Relaxed structures: Fm-3m Co2MnGe(110) on Pm-3m BaZrO3(110)

1 cell of Co2MnGe(110) on 1 of BaZrO3(110), with [1-10] along [001]; the film is strained by +4.6% and +4.6% in the plane and −5.1% along its normal. The learned potential PET-MAD placed the film on the substrate, for up to three pairs of terminations. DFT then relaxed up to 6 Å on each side of the interface, with the rest of the substrate held and the rest of the film rigid, and the same atoms of each slab alone.

The interface (7 Ba, 12 Co, 6 Ge, 6 Mn, 21 O and 7 Zr atoms), relaxed in r2SCAN+rVV10:
59
Lattice="4.1947 0 0 0 5.9322 0 0 0 44.8" pbc="T T F"
O 2.1 4.788 6.817
Ba 0.002 0.053 7.811
O 0.003 2.798 7.758
Zr 2.099 3.191 7.883
O 2.098 1.334 9.205
O 2.096 4.259 9.531
Zr 2.097 0.036 10.814
O 0.001 5.914 10.813
Ba 0.001 2.973 10.861
O 2.097 1.483 12.313
O 2.097 4.449 12.313
Ba 0 0 13.796
O 0 2.966 13.796
Zr 2.097 2.966 13.796
O 2.097 1.483 15.279
O 2.097 4.449 15.279
O 0 0 16.762
Zr 2.097 0 16.762
Ba 0 2.966 16.762
O 2.097 1.483 18.245
O 2.097 4.449 18.245
Ba 0 0 19.728
O 0 2.966 19.728
Zr 2.097 2.966 19.728
O 2.097 1.483 21.211
O 2.097 4.449 21.211
O 0 0.004 22.698
Zr 2.097 0.002 22.697
Ba 0 2.962 22.687
O 2.097 4.291 24.031
O 2.097 1.385 24.292
Ba 0 0.024 25.64
O 0 2.896 25.65
Zr 2.097 3.064 25.649
O 2.098 4.796 26.679
Co 4.194 3.115 28.584
Mn 2.096 4.645 28.566
Co 4.194 0.272 28.733
Ge 2.096 1.73 28.653
Co 2.096 0.226 30.548
Mn 4.193 1.735 30.608
Co 2.096 3.192 30.571
Ge 4.193 4.638 30.556
Co 4.193 0.202 32.522
Ge 2.096 1.702 32.517
Co 4.193 3.228 32.533
Mn 2.096 4.685 32.518
Co 2.096 0.23 34.47
Mn 4.193 1.713 34.47
Co 2.096 3.196 34.47
Ge 4.193 4.679 34.47
Co 4.193 0.23 36.372
Ge 2.096 1.713 36.372
Co 4.193 3.196 36.372
Mn 2.096 4.679 36.372
Co 2.096 0.23 38.274
Mn 4.193 1.713 38.274
Co 2.096 3.196 38.274
Ge 4.193 4.679 38.274

The strained slab of Fm-3m Co2MnGe(110) alone (12 Co, 6 Ge and 6 Mn atoms), relaxed in r2SCAN+rVV10:
24
Lattice="4.1947 0 0 0 5.9322 0 0 0 23.04" pbc="T T F"
Co 4.183 0.389 6.635
Co 4.183 3.202 6.635
Mn 2.086 4.762 6.645
Ge 2.086 1.795 6.677
Ge 4.183 4.761 8.542
Co 2.086 0.326 8.59
Mn 4.183 1.796 8.612
Co 2.086 3.265 8.589
Co 4.183 0.279 10.525
Ge 2.086 1.796 10.531
Co 4.183 3.312 10.525
Mn 2.086 4.761 10.528
Co 2.086 0.312 12.471
Mn 4.183 1.795 12.471
Co 2.086 3.279 12.471
Ge 4.183 4.761 12.471
Co 4.183 0.312 14.373
Ge 2.086 1.795 14.373
Co 4.183 3.279 14.373
Mn 2.086 4.761 14.373
Co 2.086 0.312 16.275
Mn 4.183 1.795 16.275
Co 2.086 3.279 16.275
Ge 4.183 4.761 16.275
